Relaxed surfaces of YCrTeO6 (P-31c)

Miller indices refer to the conventional cell with roughly a = 5.1 Å, c = 9.5 Å. A slab's termination, or an adsorbate's site, needn't be the most stable one. Unless it was free, the lattice is the bulk crystal's, which may come from another functional.

A (10-12) slab with H2O added as an adsorbate (8 Cr, 2 H, 49 O, 8 Te and 8 Y atoms), relaxed in r2SCAN with the first 22 atoms held:
75
Lattice="5.1171 0 0 0 13.1608 0 0 0 27.5014" pbc="T T F"
O 1.545 3.105 6.401
O 4.141 9.739 6.445
O 0.741 0.458 6.684
O 3.333 7.028 6.709
Cr 2.663 8.675 7.103
Te 0.122 2.143 7.16
O 4.221 3.816 7.189
O 1.621 10.512 7.275
Y 4.945 6.074 7.56
O 3.508 1.455 7.655
Y 2.471 12.521 7.693
O 0.878 8.081 7.782
Te 0.008 9.803 8.035
Cr 2.592 3.202 8.053
O 1.863 4.974 8.493
O 4.41 11.585 8.48
O 0.932 2.304 8.849
O 3.524 8.945 8.8
O 4.183 6.033 9.653
O 1.665 12.659 9.717
O 0.724 9.976 9.849
O 3.328 3.413 9.901
Te 2.569 5.161 10.26
Cr 5.109 11.751 10.303
O 4.154 0.319 10.626
O 1.685 6.852 10.565
Y 2.535 8.969 10.836
Y 5.098 2.408 10.948
O 0.985 4.451 11.105
O 3.45 11.066 11.139
Cr 0.018 6.165 11.382
Te 2.562 12.749 11.438
O 1.845 1.347 11.78
O 4.403 7.964 11.793
O 3.477 5.25 11.97
O 0.957 11.883 12.049
O 4.191 2.481 13.031
O 1.594 9.007 12.956
O 0.705 6.378 13.227
O 3.264 12.926 13.22
Cr 2.534 1.566 13.622
Te 5.107 8.142 13.58
O 1.569 3.28 13.894
O 4.213 9.826 13.868
Y 2.574 5.33 14.05
Y 0.008 11.912 14.164
O 0.866 0.874 14.43
O 3.509 7.409 14.385
Te 5.103 2.565 14.735
Cr 2.552 9.136 14.706
O 4.347 4.311 15.106
O 1.819 10.923 15.145
O 3.491 1.693 15.348
O 0.879 8.238 15.292
O 1.634 5.43 16.171
O 4.136 11.952 16.211
O 0.706 2.746 16.498
O 3.25 9.325 16.534
Cr 5.097 4.511 16.946
Te 2.528 11.1 16.951
O 1.66 12.823 17.2
O 4.177 6.243 17.35
Y 2.717 1.66 17.432
Y 0.088 8.347 17.404
O 0.931 10.399 17.745
O 3.472 3.883 17.816
Te 2.457 5.547 17.855
Cr 5.005 12.245 17.896
O 4.343 0.726 18.292
O 1.854 7.226 18.398
O 1.03 4.585 18.601
O 3.483 11.225 18.578
H 3.127 8.255 19.23
H 3.729 9.708 19.243
O 3.972 8.743 19.33

A (10-12) slab with H2O added as an adsorbate (8 Cr, 2 H, 49 O, 8 Te and 8 Y atoms), relaxed in r2SCAN with the first 22 atoms held:
75
Lattice="5.1171 0 0 0 13.1608 0 0 0 27.5014" pbc="T T F"
O 1.545 3.105 6.401
O 4.141 9.739 6.445
O 0.741 0.458 6.684
O 3.333 7.028 6.709
Cr 2.663 8.675 7.103
Te 0.122 2.143 7.16
O 4.221 3.816 7.189
O 1.621 10.512 7.275
Y 4.945 6.074 7.56
O 3.508 1.455 7.655
Y 2.471 12.521 7.693
O 0.878 8.081 7.782
Te 0.008 9.803 8.035
Cr 2.592 3.202 8.053
O 1.863 4.974 8.493
O 4.41 11.585 8.48
O 0.932 2.304 8.849
O 3.524 8.945 8.8
O 4.183 6.033 9.653
O 1.665 12.659 9.717
O 0.724 9.976 9.849
O 3.328 3.413 9.901
Te 2.57 5.16 10.258
Cr 5.108 11.753 10.303
O 4.153 0.321 10.63
O 1.686 6.851 10.561
Y 2.533 8.971 10.823
Y 5.095 2.409 10.963
O 0.987 4.451 11.108
O 3.448 11.067 11.138
Cr 0.019 6.162 11.374
Te 2.562 12.752 11.443
O 1.835 1.342 11.791
O 4.406 7.967 11.773
O 3.479 5.249 11.966
O 0.956 11.88 12.05
O 1.591 9.012 12.945
O 4.174 2.477 13.041
O 0.709 6.385 13.217
O 3.262 12.919 13.229
Cr 2.521 1.564 13.649
Te 5.104 8.14 13.555
O 1.541 3.27 13.912
O 4.22 9.827 13.856
Y 2.563 5.302 14.044
Y 0.025 11.924 14.159
O 3.51 7.408 14.36
O 0.851 0.869 14.458
Cr 2.561 9.134 14.679
Te 5.069 2.558 14.762
O 4.33 4.323 15.108
O 1.853 10.924 15.156
O 0.886 8.24 15.279
O 3.461 1.703 15.369
O 1.613 5.439 16.151
O 4.192 11.952 16.236
O 0.663 2.759 16.525
O 3.285 9.294 16.491
Cr 5.067 4.544 16.944
Te 2.593 11.063 16.955
O 4.155 6.294 17.317
Y 0.082 8.35 17.305
O 1.716 12.757 17.275
Y 2.611 1.69 17.59
O 0.976 10.348 17.729
O 3.44 3.95 17.831
Te 2.428 5.615 17.835
Cr 5.085 12.096 17.922
O 1.843 7.312 18.305
O 4.397 0.642 18.407
O 3.591 11.06 18.545
O 0.977 4.717 18.611
H 0.045 1.197 18.817
O 1.335 1.889 19.267
H 1.086 2.769 19.565

A (10-12) slab with H2O added as an adsorbate (8 Cr, 2 H, 49 O, 8 Te and 8 Y atoms), relaxed in r2SCAN with the first 22 atoms held:
75
Lattice="5.1171 0 0 0 13.1608 0 0 0 27.5014" pbc="T T F"
O 1.545 3.105 6.401
O 4.141 9.739 6.445
O 0.741 0.458 6.684
O 3.333 7.028 6.709
Cr 2.663 8.675 7.103
Te 0.122 2.143 7.16
O 4.221 3.816 7.189
O 1.621 10.512 7.275
Y 4.945 6.074 7.56
O 3.508 1.455 7.655
Y 2.471 12.521 7.693
O 0.878 8.081 7.782
Te 0.008 9.803 8.035
Cr 2.592 3.202 8.053
O 1.863 4.974 8.493
O 4.41 11.585 8.48
O 0.932 2.304 8.849
O 3.524 8.945 8.8
O 4.183 6.033 9.653
O 1.665 12.659 9.717
O 0.724 9.976 9.849
O 3.328 3.413 9.901
Te 2.57 5.16 10.259
Cr 5.108 11.753 10.303
O 4.153 0.321 10.631
O 1.686 6.851 10.561
Y 2.533 8.971 10.823
Y 5.095 2.408 10.963
O 0.987 4.451 11.108
O 3.448 11.067 11.138
Cr 0.019 6.162 11.374
Te 2.562 12.752 11.443
O 1.835 1.342 11.791
O 4.406 7.967 11.773
O 3.479 5.25 11.966
O 0.956 11.88 12.05
O 1.592 9.012 12.945
O 4.173 2.477 13.041
O 0.709 6.385 13.217
O 3.262 12.92 13.229
Cr 2.521 1.565 13.65
Te 5.105 8.14 13.555
O 1.541 3.271 13.911
O 4.221 9.827 13.856
Y 2.563 5.303 14.045
Y 0.024 11.925 14.159
O 3.511 7.408 14.36
O 0.851 0.87 14.46
Cr 2.562 9.134 14.679
Te 5.069 2.559 14.761
O 4.331 4.324 15.107
O 1.852 10.923 15.153
O 0.886 8.239 15.278
O 3.462 1.705 15.37
O 1.613 5.442 16.15
O 4.189 11.95 16.233
O 0.668 2.763 16.522
O 3.283 9.295 16.492
Cr 5.068 4.546 16.943
Te 2.589 11.064 16.953
O 4.154 6.294 17.317
Y 0.083 8.348 17.303
O 1.71 12.758 17.269
Y 2.594 1.698 17.589
O 0.972 10.349 17.728
O 3.44 3.95 17.825
Te 2.427 5.614 17.835
Cr 5.081 12.096 17.918
O 1.84 7.311 18.306
O 4.387 0.647 18.39
O 3.585 11.066 18.545
O 0.979 4.712 18.609
H 0.031 1.184 18.811
O 1.345 1.855 19.29
H 1.103 2.702 19.674

A (10-12) slab with H2O added as an adsorbate (8 Cr, 2 H, 49 O, 8 Te and 8 Y atoms), relaxed in r2SCAN with the first 22 atoms held:
75
Lattice="5.1171 0 0 0 13.1608 0 0 0 27.5014" pbc="T T F"
O 1.545 3.105 6.401
O 4.141 9.739 6.445
O 0.741 0.458 6.684
O 3.333 7.028 6.709
Cr 2.663 8.675 7.103
Te 0.122 2.143 7.16
O 4.221 3.816 7.189
O 1.621 10.512 7.275
Y 4.945 6.074 7.56
O 3.508 1.455 7.655
Y 2.471 12.521 7.693
O 0.878 8.081 7.782
Te 0.008 9.803 8.035
Cr 2.592 3.202 8.053
O 1.863 4.974 8.493
O 4.41 11.585 8.48
O 0.932 2.304 8.849
O 3.524 8.945 8.8
O 4.183 6.033 9.653
O 1.665 12.659 9.717
O 0.724 9.976 9.849
O 3.328 3.413 9.901
Te 2.569 5.16 10.259
Cr 5.109 11.752 10.304
O 4.153 0.32 10.629
O 1.686 6.851 10.562
Y 2.532 8.972 10.826
Y 5.096 2.407 10.957
O 0.987 4.451 11.107
O 3.448 11.066 11.138
Cr 0.019 6.163 11.375
Te 2.562 12.75 11.442
O 1.841 1.345 11.787
O 4.405 7.967 11.777
O 3.479 5.251 11.967
O 0.956 11.882 12.052
O 4.186 2.481 13.038
O 1.592 9.011 12.95
O 0.707 6.385 13.22
O 3.265 12.922 13.226
Cr 2.531 1.566 13.638
Te 5.104 8.143 13.56
O 1.557 3.277 13.907
O 4.218 9.827 13.863
Y 2.567 5.314 14.043
Y 0.022 11.923 14.174
O 0.863 0.874 14.45
O 3.51 7.409 14.367
Cr 2.558 9.137 14.691
Te 5.088 2.563 14.754
O 4.333 4.324 15.103
O 1.839 10.919 15.158
O 0.883 8.236 15.284
O 3.479 1.698 15.357
O 1.611 5.432 16.156
O 4.165 11.952 16.225
O 0.666 2.763 16.521
O 3.27 9.297 16.508
Cr 5.063 4.541 16.936
Te 2.567 11.074 16.967
O 4.152 6.289 17.325
Y 0.078 8.37 17.308
O 1.697 12.782 17.251
Y 2.742 1.624 17.531
O 0.952 10.36 17.73
O 3.44 3.937 17.831
Te 2.427 5.605 17.838
Cr 5.041 12.162 17.923
O 1.822 7.288 18.321
O 4.404 0.669 18.392
O 0.976 4.685 18.614
O 3.556 11.1 18.557
H 0.43 1.515 19.015
O 1.292 2.003 19.277
H 1.079 2.954 19.306

A (10-12) slab with NH3 added as an adsorbate (8 Cr, 3 H, 1 N, 48 O, 8 Te and 8 Y atoms), relaxed in r2SCAN with the first 22 atoms held:
76
Lattice="5.1171 0 0 0 13.1608 0 0 0 27.5014" pbc="T T F"
O 1.545 3.105 6.401
O 4.141 9.739 6.445
O 0.741 0.458 6.684
O 3.333 7.028 6.709
Cr 2.663 8.675 7.103
Te 0.122 2.143 7.16
O 4.221 3.816 7.189
O 1.621 10.512 7.275
Y 4.945 6.074 7.56
O 3.508 1.455 7.655
Y 2.471 12.521 7.693
O 0.878 8.081 7.782
Te 0.008 9.803 8.035
Cr 2.592 3.202 8.053
O 1.863 4.974 8.493
O 4.41 11.585 8.48
O 0.932 2.304 8.849
O 3.524 8.945 8.8
O 4.183 6.033 9.653
O 1.665 12.659 9.717
O 0.724 9.976 9.849
O 3.328 3.413 9.901
Te 2.57 5.16 10.259
Cr 5.108 11.753 10.304
O 4.153 0.321 10.629
O 1.686 6.851 10.562
Y 2.533 8.972 10.824
Y 5.095 2.407 10.96
O 0.988 4.449 11.108
O 3.447 11.067 11.138
Cr 0.019 6.161 11.375
Te 2.561 12.751 11.443
O 1.843 1.348 11.79
O 4.404 7.964 11.774
O 3.479 5.248 11.967
O 0.955 11.884 12.052
O 1.592 9.01 12.945
O 4.194 2.481 13.047
O 0.708 6.383 13.219
O 3.264 12.923 13.226
Cr 2.537 1.567 13.642
Te 5.104 8.142 13.555
O 1.564 3.276 13.924
O 4.218 9.826 13.858
Y 2.573 5.313 14.046
Y 0.017 11.925 14.171
O 3.512 7.409 14.366
O 0.87 0.874 14.458
Cr 2.558 9.137 14.685
Te 5.094 2.561 14.767
O 4.337 4.319 15.114
O 1.828 10.914 15.153
O 0.885 8.233 15.277
O 3.486 1.693 15.361
O 1.611 5.434 16.154
O 4.149 11.942 16.215
O 0.666 2.758 16.545
O 3.26 9.298 16.504
Cr 5.064 4.542 16.949
Te 2.549 11.073 16.963
O 1.676 12.781 17.244
O 4.155 6.294 17.324
Y 0.071 8.37 17.292
Y 2.735 1.626 17.528
O 0.938 10.358 17.729
O 3.439 3.946 17.838
Te 2.427 5.616 17.833
Cr 5.017 12.163 17.912
O 1.826 7.303 18.315
O 4.346 0.634 18.402
O 0.981 4.706 18.619
O 3.536 11.093 18.555
H 0.534 1.523 19.331
N 1.432 1.98 19.563
H 1.25 2.977 19.667
H 1.767 1.612 20.445

A (10-12) slab with NH3 added as an adsorbate (8 Cr, 3 H, 1 N, 48 O, 8 Te and 8 Y atoms, net moment 2 μB), relaxed in r2SCAN with the first 22 atoms held:
76
Lattice="5.1171 0 0 0 13.1608 0 0 0 27.5014" pbc="T T F"
O 1.545 3.105 6.401
O 4.141 9.739 6.445
O 0.741 0.458 6.684
O 3.333 7.028 6.709
Cr 2.663 8.675 7.103
Te 0.122 2.143 7.16
O 4.221 3.816 7.189
O 1.621 10.512 7.275
Y 4.945 6.074 7.56
O 3.508 1.455 7.655
Y 2.471 12.521 7.693
O 0.878 8.081 7.782
Te 0.008 9.803 8.035
Cr 2.592 3.202 8.053
O 1.863 4.974 8.493
O 4.41 11.585 8.48
O 0.932 2.304 8.849
O 3.524 8.945 8.8
O 4.183 6.033 9.653
O 1.665 12.659 9.717
O 0.724 9.976 9.849
O 3.328 3.413 9.901
Te 2.566 5.163 10.288
Cr 5.109 11.749 10.302
O 4.158 0.313 10.606
O 1.668 6.854 10.559
Y 2.534 8.95 10.837
Y 5.104 2.415 10.919
O 0.965 4.447 11.093
O 3.448 11.064 11.13
Cr 0.004 6.156 11.4
Te 2.569 12.751 11.423
O 1.864 1.354 11.752
O 4.411 7.978 11.787
O 3.448 5.274 12.008
O 0.959 11.896 12.046
O 1.607 9.044 12.933
O 4.246 2.463 12.986
O 0.724 6.403 13.235
O 3.277 12.932 13.199
Cr 2.576 1.585 13.576
Te 0.008 8.164 13.563
O 1.641 3.305 13.896
O 4.237 9.861 13.856
Y 0.009 11.945 14.127
Y 2.528 5.408 14.309
O 0.917 0.886 14.399
O 3.524 7.465 14.386
Te 0.036 2.589 14.679
Cr 2.564 9.177 14.675
O 4.441 4.337 15.028
O 1.812 10.977 15.135
O 3.545 1.686 15.28
O 0.922 8.25 15.254
O 4.096 12.046 16.225
O 0.712 2.682 16.463
O 1.69 5.389 16.466
O 3.249 9.38 16.503
Cr 5.067 4.486 16.942
Te 2.499 11.09 16.939
O 4.186 6.239 17.243
Y 2.672 1.782 17.265
O 1.621 12.807 17.28
Y 0.062 8.255 17.365
O 3.439 3.711 17.642
O 0.923 10.437 17.755
Cr 4.945 12.304 17.881
Te 2.572 5.636 18.218
O 4.403 0.67 18.301
O 1.729 7.362 18.334
O 3.589 11.254 18.527
O 0.78 4.348 18.69
H 0.233 4.655 19.422
H 3.021 8.539 19.483
N 4.025 8.747 19.46
H 4.247 9.394 20.214

A (10-12) slab with NH3 added as an adsorbate (8 Cr, 3 H, 1 N, 48 O, 8 Te and 8 Y atoms), relaxed in r2SCAN with the first 22 atoms held:
76
Lattice="5.1171 0 0 0 13.1608 0 0 0 27.5014" pbc="T T F"
O 1.545 3.105 6.401
O 4.141 9.739 6.445
O 0.741 0.458 6.684
O 3.333 7.028 6.709
Cr 2.663 8.675 7.103
Te 0.122 2.143 7.16
O 4.221 3.816 7.189
O 1.621 10.512 7.275
Y 4.945 6.074 7.56
O 3.508 1.455 7.655
Y 2.471 12.521 7.693
O 0.878 8.081 7.782
Te 0.008 9.803 8.035
Cr 2.592 3.202 8.053
O 1.863 4.974 8.493
O 4.41 11.585 8.48
O 0.932 2.304 8.849
O 3.524 8.945 8.8
O 4.183 6.033 9.653
O 1.665 12.659 9.717
O 0.724 9.976 9.849
O 3.328 3.413 9.901
Te 2.567 5.16 10.266
Cr 5.109 11.752 10.305
O 4.154 0.316 10.622
O 1.679 6.851 10.558
Y 2.532 8.967 10.816
Y 5.1 2.404 10.941
O 0.978 4.448 11.101
O 3.448 11.064 11.136
Cr 0.014 6.159 11.377
Te 2.563 12.747 11.438
O 1.854 1.352 11.776
O 4.412 7.975 11.768
O 3.464 5.263 11.983
O 0.955 11.891 12.055
O 1.613 9.021 12.938
O 4.222 2.481 13.025
O 0.718 6.393 13.213
O 3.273 12.929 13.218
Te 0.005 8.156 13.54
Cr 2.558 1.576 13.612
O 1.6 3.294 13.908
O 4.242 9.839 13.865
Y 2.564 5.357 14.112
Y 0.021 11.938 14.186
O 0.897 0.89 14.44
O 3.538 7.43 14.372
Te 0.01 2.581 14.733
Cr 2.577 9.151 14.688
O 4.366 4.327 15.087
O 1.821 10.914 15.156
O 3.52 1.687 15.325
O 0.917 8.224 15.253
O 1.606 5.442 16.239
O 4.121 11.948 16.216
O 0.684 2.752 16.515
O 3.249 9.301 16.527
Cr 5.063 4.53 16.947
Te 2.523 11.075 16.978
O 1.647 12.797 17.223
O 4.121 6.279 17.331
Y 0.1 8.323 17.25
Y 2.736 1.636 17.385
O 0.905 10.361 17.726
O 3.389 3.877 17.77
Cr 4.983 12.208 17.91
Te 2.434 5.578 17.958
O 4.316 0.695 18.334
O 1.751 7.263 18.386
O 3.496 11.152 18.576
O 0.939 4.644 18.665
H 4.478 5.28 19.688
N 3.5 5.502 19.94
H 3.434 6.384 20.434
H 3.112 4.754 20.504

A (10-12) slab with NH3 added as an adsorbate (8 Cr, 3 H, 1 N, 48 O, 8 Te and 8 Y atoms), relaxed in r2SCAN with the first 22 atoms held:
76
Lattice="5.1171 0 0 0 13.1608 0 0 0 27.5014" pbc="T T F"
O 1.545 3.105 6.401
O 4.141 9.739 6.445
O 0.741 0.458 6.684
O 3.333 7.028 6.709
Cr 2.663 8.675 7.103
Te 0.122 2.143 7.16
O 4.221 3.816 7.189
O 1.621 10.512 7.275
Y 4.945 6.074 7.56
O 3.508 1.455 7.655
Y 2.471 12.521 7.693
O 0.878 8.081 7.782
Te 0.008 9.803 8.035
Cr 2.592 3.202 8.053
O 1.863 4.974 8.493
O 4.41 11.585 8.48
O 0.932 2.304 8.849
O 3.524 8.945 8.8
O 4.183 6.033 9.653
O 1.665 12.659 9.717
O 0.724 9.976 9.849
O 3.328 3.413 9.901
Te 2.569 5.16 10.26
Cr 5.107 11.752 10.309
O 4.149 0.316 10.627
O 1.685 6.852 10.56
Y 2.534 8.973 10.822
Y 5.098 2.4 10.944
O 0.984 4.45 11.104
O 3.446 11.064 11.139
Cr 0.02 6.164 11.375
Te 2.558 12.745 11.445
O 1.849 1.352 11.778
O 4.411 7.973 11.777
O 3.477 5.257 11.97
O 0.95 11.891 12.062
O 1.613 9.01 12.948
O 4.207 2.491 13.028
O 0.714 6.389 13.216
O 3.27 12.933 13.222
Cr 2.547 1.576 13.615
Te 0.003 8.153 13.553
O 1.583 3.293 13.904
O 4.238 9.836 13.871
Y 2.58 5.34 14.053
Y 0.005 11.941 14.229
O 0.886 0.891 14.439
O 3.535 7.421 14.381
Te 5.114 2.579 14.735
Cr 2.575 9.148 14.697
O 4.342 4.32 15.105
O 1.829 10.914 15.155
O 3.509 1.689 15.329
O 0.91 8.226 15.272
O 1.61 5.428 16.161
O 4.125 11.97 16.256
O 0.678 2.752 16.514
O 3.27 9.315 16.529
Cr 5.068 4.521 16.955
Te 2.547 11.097 16.97
O 1.64 12.794 17.221
Y 0.088 8.352 17.274
Y 2.736 1.625 17.404
O 4.152 6.267 17.353
O 0.929 10.345 17.718
O 3.438 3.906 17.817
Te 2.422 5.576 17.849
Cr 5.029 12.18 18.055
O 1.808 7.261 18.34
O 4.261 0.687 18.37
O 0.997 4.62 18.614
O 3.459 11.134 18.623
H 1.829 11.901 19.807
N 0.841 12.139 19.934
H 0.748 13.043 20.381
H 0.416 11.441 20.532

A (10-12) slab (8 Cr, 48 O, 8 Te and 8 Y atoms), relaxed in r2SCAN with the first 22 atoms held:
72
Lattice="5.1171 0 0 0 13.1608 0 0 0 27.5014" pbc="T T F"
O 1.545 3.105 6.401
O 4.141 9.739 6.445
O 0.741 0.458 6.684
O 3.333 7.028 6.709
Cr 2.663 8.675 7.103
Te 0.122 2.143 7.16
O 4.221 3.816 7.189
O 1.621 10.512 7.275
Y 4.945 6.074 7.56
O 3.508 1.455 7.655
Y 2.471 12.521 7.693
O 0.878 8.081 7.782
Te 0.008 9.803 8.035
Cr 2.592 3.202 8.053
O 1.863 4.974 8.493
O 4.41 11.585 8.48
O 0.932 2.304 8.849
O 3.524 8.945 8.8
O 4.183 6.033 9.653
O 1.665 12.659 9.717
O 0.724 9.976 9.849
O 3.328 3.413 9.901
Te 2.569 5.161 10.259
Cr 5.109 11.752 10.304
O 4.153 0.319 10.627
O 1.685 6.852 10.563
Y 2.532 8.971 10.829
Y 5.097 2.407 10.952
O 0.985 4.451 11.105
O 3.449 11.065 11.138
Cr 0.018 6.164 11.377
Te 2.562 12.748 11.44
O 1.844 1.347 11.783
O 4.404 7.967 11.781
O 3.478 5.251 11.968
O 0.956 11.883 12.05
O 4.193 2.478 13.036
O 1.594 9.009 12.955
O 0.707 6.385 13.222
O 3.264 12.924 13.223
Cr 2.535 1.567 13.628
Te 5.105 8.144 13.564
O 1.568 3.28 13.9
O 4.218 9.827 13.866
Y 2.572 5.324 14.051
Y 0.018 11.92 14.176
O 0.868 0.879 14.443
O 3.514 7.412 14.377
Te 5.101 2.57 14.745
Cr 2.558 9.14 14.701
O 4.341 4.317 15.102
O 1.826 10.917 15.156
O 0.884 8.235 15.288
O 3.489 1.696 15.352
O 1.62 5.427 16.154
O 4.143 11.946 16.205
O 0.689 2.757 16.512
O 3.256 9.307 16.525
Cr 5.076 4.53 16.95
Te 2.542 11.09 16.97
O 1.671 12.812 17.222
O 4.16 6.277 17.347
Y 0.079 8.374 17.313
Y 2.723 1.658 17.444
O 0.929 10.382 17.731
O 3.447 3.916 17.813
Te 2.429 5.589 17.843
Cr 5.004 12.218 17.902
O 4.333 0.704 18.297
O 1.81 7.274 18.318
O 1.006 4.627 18.602
O 3.525 11.154 18.56
